Relaxed crystal structures

Fe2AuF3 (Imm2), relaxed in r2SCAN+U:
{"group": "Imm2", "cell": {"a": 10.71, "b": 3.147, "c": 5.132}, "sites": [["Fe", "4c", 0.1399, 0, 0], ["Au", "2b", 0, 0.5, 0.3057], ["F", "2a", 0, 0, 0.7457], ["F", "4c", 0.2738, 0, 0.2725]]}

Fe2AsF3 (I-4m2), relaxed in r2SCAN+U:
{"group": "I-4m2", "cell": {"a": 3.895, "c": 14.05}, "sites": [["As", "2a", 0, 0, 0], ["Fe", "4f", 0, 0.5, 0.1115], ["F", "2c", 0, 0.5, 0.25], ["F", "4e", 0, 0, 0.3787]]}

Fe2SbF3 (C2), relaxed in r2SCAN+U:
{"group": "C2", "cell": {"a": 5.055, "b": 5.031, "c": 7.932, "beta": 89.27}, "sites": [["Fe", "4c", 0.6861, 0, 0.1972], ["Sb", "2b", 0, 0.3134, 0.5], ["F", "2a", 0, 0.3242, 0], ["F", "4c", 0.0222, 0.8369, 0.172]]}

Fe2AuF3 (C2), relaxed in r2SCAN+U:
{"group": "C2", "cell": {"a": 8.522, "b": 5.815, "c": 7.177, "beta": 137.23}, "sites": [["Fe", "4c", 0.7418, 0, 0.3841], ["Au", "2b", 0, 0.3335, 0.5], ["F", "2a", 0, 0.4122, 0], ["F", "4c", -0.0603, 0.7533, -0.3588]]}

AgFe2F3 (C2), relaxed in r2SCAN+U:
{"group": "C2", "cell": {"a": 9.311, "b": 5.683, "c": 7.955, "beta": 141.01}, "sites": [["Fe", "4c", 0.783, 0, 0.3818], ["Ag", "2b", 0, 0.3778, 0.5], ["F", "2a", 0, 0.4775, 0], ["F", "4c", -0.137, 0.6954, -0.4479]]}

Fe2GaF3 (C2), relaxed in r2SCAN+U:
{"group": "C2", "cell": {"a": 8.685, "b": 5.306, "c": 7.119, "beta": 142.14}, "sites": [["Fe", "4c", 0.786, 0, 0.3758], ["Ga", "2b", 0, 0.3829, 0.5], ["F", "2a", 0, 0.3059, 0], ["F", "4c", -0.0447, 0.6501, -0.3632]]}

BiFe2F3 (C2), relaxed in r2SCAN+U:
{"group": "C2", "cell": {"a": 7.733, "b": 5.283, "c": 4.827, "beta": 96.25}, "sites": [["Bi", "2a", 0, 0, 0], ["Fe", "4c", 0.1613, 0.4543, 0.2416], ["F", "2b", 0, 0.576, 0.5], ["F", "4c", 0.1643, 0.1004, 0.4405]]}

Fe2AsF3 (P-1), relaxed in r2SCAN+U:
{"group": "P-1", "cell": {"a": 5.942, "b": 6.397, "c": 6.412, "alpha": 115.87, "beta": 90.41, "gamma": 101.24}, "sites": [["Fe", "2i", 0.0601, 0.234, 0.8828], ["Fe", "2i", 0.4171, 0.7486, 0.0932], ["As", "2i", 0.3032, 0.9914, 0.5008], ["F", "1a", 0, 0, 0], ["F", "1d", 0.5, 0, 0], ["F", "2i", 0.1268, 0.5351, 0.8471], ["F", "2i", 0.3561, 0.4375, 0.1252]]}

Fe2AuF3 (Fmm2), relaxed in r2SCAN+U:
{"group": "Fmm2", "cell": {"a": 7.504, "b": 7.617, "c": 7.089}, "sites": [["Au", "4a", 0, 0, 0], ["Fe", "8c", 0, 0.2051, 0.3008], ["F", "4a", 0, 0, 0.4834], ["F", "8b", 0.25, 0.25, 0.2654]]}

Fe2AuF3 (I-4m2), relaxed in r2SCAN+U:
{"group": "I-4m2", "cell": {"a": 3.852, "c": 15.258}, "sites": [["Au", "2a", 0, 0, 0], ["Fe", "4f", 0, 0.5, 0.1221], ["F", "2c", 0, 0.5, 0.25], ["F", "4e", 0, 0, 0.3793]]}

Fe2AuF3 (C2), relaxed in r2SCAN:
{"group": "C2", "cell": {"a": 8.382, "b": 5.74, "c": 7.065, "beta": 139.52}, "sites": [["Fe", "4c", 0.7179, 0, 0.3975], ["Au", "2b", 0, 0.3139, 0.5], ["F", "2a", 0, 0.4109, 0], ["F", "4c", -0.0329, 0.7739, -0.3279]]}
